Relaxed surfaces of MoNi9Zn2 (P4/mmm)

Miller indices refer to the conventional cell with roughly a = 3.6 Å, c = 10.8 Å. A slab's termination, or an adsorbate's site, needn't be the most stable one. Unless it was free, the lattice is the bulk crystal's, which may come from another functional.

A (001) slab (2 Mo, 18 Ni and 4 Zn atoms), relaxed in r2SCAN with the first 12 atoms held:
24
Lattice="3.557 0 0 0 3.557 0 0 0 34.0003" pbc="T T F"
Zn 0 0 12.625
Ni 1.779 1.779 12.608
Ni 1.779 0 14.359
Ni 0 1.779 14.359
Zn 0 0 16.092
Ni 1.779 1.779 16.11
Ni 1.779 0 17.89
Ni 0 1.779 17.89
Mo 0 0 19.659
Ni 1.779 1.779 19.659
Ni 1.779 0 21.428
Ni 0 1.779 21.428
Ni 1.779 0 7.353
Ni 0 1.779 7.353
Mo 0 0 9.045
Ni 1.779 1.779 9.057
Ni 1.779 0 10.832
Ni 0 1.779 10.832
Zn 0 0 23.233
Ni 1.779 1.779 23.203
Ni 1.779 0 24.973
Ni 0 1.779 24.973
Ni 1.779 1.779 26.596
Zn 0 0 26.764

A (100) slab (6 Mo, 54 Ni and 12 Zn atoms, net moment 1.6 μB), relaxed in r2SCAN with the first 24 atoms held:
72
Lattice="3.557 0 0 0 21.2003 0 0 0 23.4726" pbc="T T F"
Mo 0 0 10.847
Ni 1.779 1.769 10.847
Zn 0 3.567 10.847
Ni 1.779 5.3 10.847
Zn 0 7.034 10.847
Ni 1.779 8.831 10.847
Mo 0 10.6 10.847
Ni 1.779 12.369 10.847
Zn 0 14.167 10.847
Ni 1.779 15.9 10.847
Zn 0 17.634 10.847
Ni 1.779 19.432 10.847
Ni 1.779 0 12.626
Ni 0 1.769 12.626
Ni 1.779 3.549 12.626
Ni 0 5.3 12.626
Ni 1.779 7.051 12.626
Ni 0 8.831 12.626
Ni 1.779 10.6 12.626
Ni 0 12.369 12.626
Ni 1.779 14.149 12.626
Ni 0 15.9 12.626
Ni 1.779 17.651 12.626
Ni 0 19.432 12.626
Zn 0 3.547 7.256
Zn 0 7.053 7.256
Mo 0 10.604 7.305
Zn 0 14.145 7.255
Zn 0 17.656 7.255
Mo 0 21.196 7.305
Ni 1.779 1.744 7.36
Ni 1.779 5.3 7.447
Ni 1.779 8.856 7.36
Ni 1.779 12.344 7.363
Ni 1.779 15.9 7.441
Ni 1.779 19.457 7.363
Ni 1.779 -0.001 9.047
Ni 1.779 10.601 9.047
Ni 0 1.745 9.052
Ni 1.779 3.526 9.065
Ni 0 5.3 9.064
Ni 1.779 7.074 9.065
Ni 0 8.855 9.052
Ni 0 12.346 9.056
Ni 1.779 14.127 9.064
Ni 0 15.9 9.062
Ni 1.779 17.673 9.064
Ni 0 19.455 9.056
Ni 1.779 1.788 14.42
Zn 0 3.563 14.36
Ni 1.779 5.3 14.426
Zn 0 7.038 14.36
Ni 1.779 8.812 14.42
Ni 1.779 12.389 14.42
Zn 0 14.163 14.36
Ni 1.779 15.9 14.425
Zn 0 17.638 14.36
Ni 1.779 19.412 14.42
Mo 0 0 14.538
Mo 0 10.6 14.538
Ni 0 1.846 16.102
Ni 1.779 3.571 16.094
Ni 0 5.3 16.122
Ni 1.779 7.029 16.094
Ni 0 8.754 16.102
Ni 0 12.447 16.102
Ni 1.779 14.171 16.094
Ni 0 15.9 16.122
Ni 1.779 17.629 16.094
Ni 0 19.354 16.102
Ni 1.779 0 16.174
Ni 1.779 10.6 16.174

A (101) slab (8 Mo, 72 Ni and 16 Zn atoms), relaxed in r2SCAN with the first 36 atoms held:
96
Lattice="3.557 0 0 0 22.3621 0 0 0 28.069" pbc="T T F"
Ni 1.779 1.667 11.791
Ni 1.779 7.241 11.786
Ni 1.779 12.848 11.791
Ni 1.779 18.422 11.786
Ni 0 3.327 12.348
Mo 0 8.918 12.348
Ni 0 14.508 12.348
Mo 0 20.099 12.348
Ni 1.779 4.988 12.905
Ni 1.779 10.595 12.911
Ni 1.779 16.169 12.905
Ni 1.779 21.776 12.911
Zn 0 1.118 13.483
Ni 0 6.675 13.472
Zn 0 12.299 13.483
Ni 0 17.856 13.472
Ni 1.779 2.762 14.034
Ni 1.779 8.352 14.034
Ni 1.779 13.943 14.034
Ni 1.779 19.533 14.034
Zn 0 4.405 14.586
Ni 0 10.029 14.597
Zn 0 15.586 14.586
Ni 0 21.21 14.597
Ni 1.779 0.535 15.164
Ni 1.779 6.109 15.158
Ni 1.779 11.717 15.164
Ni 1.779 17.29 15.158
Ni 0 2.196 15.721
Mo 0 7.786 15.721
Ni 0 13.377 15.721
Mo 0 18.967 15.721
Ni 1.779 3.856 16.278
Ni 1.779 9.463 16.283
Ni 1.779 15.037 16.278
Ni 1.779 20.644 16.283
Ni 1.779 4.959 7.533
Ni 1.779 16.14 7.533
Zn 0 6.708 7.855
Zn 0 17.889 7.855
Ni 0 1.163 8.001
Ni 0 12.344 8.001
Ni 1.779 2.771 8.486
Ni 1.779 8.377 8.501
Ni 1.779 13.952 8.486
Ni 1.779 19.558 8.501
Mo 0 10.075 8.921
Mo 0 21.256 8.921
Ni 0 4.423 8.978
Ni 0 15.604 8.978
Ni 1.779 0.532 9.487
Ni 1.779 6.136 9.543
Ni 1.779 11.713 9.487
Ni 1.779 17.317 9.543
Ni 0 7.834 10.108
Ni 0 19.016 10.108
Zn 0 2.246 10.162
Zn 0 13.427 10.162
Ni 1.779 9.506 10.635
Ni 1.779 20.687 10.635
Ni 1.779 3.892 10.677
Ni 1.779 15.073 10.677
Zn 0 5.543 11.217
Ni 0 11.139 11.179
Zn 0 16.724 11.217
Ni 0 22.32 11.179
Ni 0 5.562 16.866
Zn 0 11.158 16.858
Ni 0 16.743 16.866
Zn 0 22.339 16.858
Ni 1.779 1.615 17.421
Ni 1.779 7.203 17.383
Ni 1.779 12.796 17.421
Ni 1.779 18.384 17.383
Zn 0 3.27 17.903
Zn 0 14.451 17.903
Ni 0 8.881 17.959
Ni 0 20.062 17.959
Ni 1.779 4.938 18.5
Ni 1.779 16.119 18.5
Ni 1.779 10.6 18.58
Ni 1.779 21.781 18.58
Ni 0 1.093 19.081
Ni 0 12.274 19.081
Mo 0 6.665 19.201
Mo 0 17.846 19.201
Ni 1.779 2.745 19.551
Ni 1.779 8.339 19.6
Ni 1.779 13.926 19.551
Ni 1.779 19.52 19.6
Ni 0 4.362 20.074
Zn 0 10.009 20.147
Ni 0 15.543 20.074
Zn 0 21.19 20.147
Ni 1.779 6.019 20.663
Ni 1.779 17.2 20.663

A (102) slab (8 Mo, 72 Ni and 16 Zn atoms), relaxed in r2SCAN with the first 36 atoms held:
96
Lattice="3.557 0 0 0 25.5323 0 0 0 26.3942" pbc="T T F"
Ni 1.779 2.882 11.219
Ni 0 9.279 11.229
Ni 1.779 15.648 11.219
Ni 0 22.045 11.229
Ni 1.779 0.436 11.72
Mo 0 6.819 11.72
Ni 1.779 13.203 11.72
Mo 0 19.586 11.72
Ni 0 4.36 12.211
Ni 1.779 10.757 12.221
Ni 0 17.126 12.211
Ni 1.779 23.523 12.221
Zn 0 1.876 12.686
Ni 1.779 8.288 12.706
Zn 0 14.642 12.686
Ni 1.779 21.054 12.706
Ni 1.779 5.828 13.197
Ni 0 12.211 13.197
Ni 1.779 18.595 13.197
Ni 0 24.978 13.197
Ni 1.779 3.369 13.688
Zn 0 9.781 13.708
Ni 1.779 16.135 13.688
Zn 0 22.547 13.708
Ni 1.779 0.899 14.173
Ni 0 7.297 14.183
Ni 1.779 13.666 14.173
Ni 0 20.063 14.183
Mo 0 4.837 14.674
Ni 1.779 11.22 14.674
Mo 0 17.603 14.674
Ni 1.779 23.986 14.674
Ni 0 2.377 15.165
Ni 1.779 8.775 15.175
Ni 0 15.144 15.165
Ni 1.779 21.541 15.175
Ni 0 3.477 7.443
Ni 0 16.243 7.443
Zn 0 0.969 7.804
Zn 0 13.735 7.804
Ni 1.779 7.286 7.91
Ni 1.779 20.053 7.91
Ni 1.779 4.841 8.335
Ni 1.779 17.607 8.335
Ni 0 11.259 8.408
Ni 0 24.025 8.408
Ni 1.779 2.398 8.751
Mo 0 8.8 8.76
Ni 1.779 15.164 8.751
Mo 0 21.566 8.76
Ni 0 6.329 9.243
Ni 1.779 12.725 9.214
Ni 0 19.095 9.243
Ni 1.779 25.491 9.214
Ni 1.779 10.266 9.705
Ni 1.779 23.033 9.705
Zn 0 3.857 9.792
Zn 0 16.624 9.792
Ni 0 1.416 10.248
Ni 1.779 7.847 10.247
Ni 0 14.182 10.248
Ni 1.779 20.613 10.247
Ni 1.779 5.365 10.752
Zn 0 11.766 10.778
Ni 1.779 18.131 10.752
Zn 0 24.533 10.778
Ni 1.779 6.329 15.642
Zn 0 12.646 15.613
Ni 1.779 19.096 15.642
Zn 0 25.413 15.613
Ni 1.779 3.863 16.112
Ni 1.779 16.629 16.112
Ni 0 10.229 16.151
Ni 0 22.995 16.151
Ni 1.779 1.388 16.603
Ni 1.779 14.154 16.603
Zn 0 7.84 16.713
Zn 0 20.606 16.713
Ni 0 5.346 17.146
Ni 0 18.112 17.146
Ni 1.779 11.731 17.195
Ni 1.779 24.497 17.195
Ni 1.779 9.277 17.579
Ni 1.779 22.043 17.579
Mo 0 2.878 17.696
Mo 0 15.644 17.696
Ni 0 0.409 17.979
Ni 1.779 6.766 17.982
Ni 0 13.176 17.979
Ni 1.779 19.532 17.982
Ni 1.779 4.352 18.537
Zn 0 10.726 18.542
Ni 1.779 17.118 18.537
Zn 0 23.493 18.542
Ni 1.779 1.866 18.961
Ni 1.779 14.632 18.961
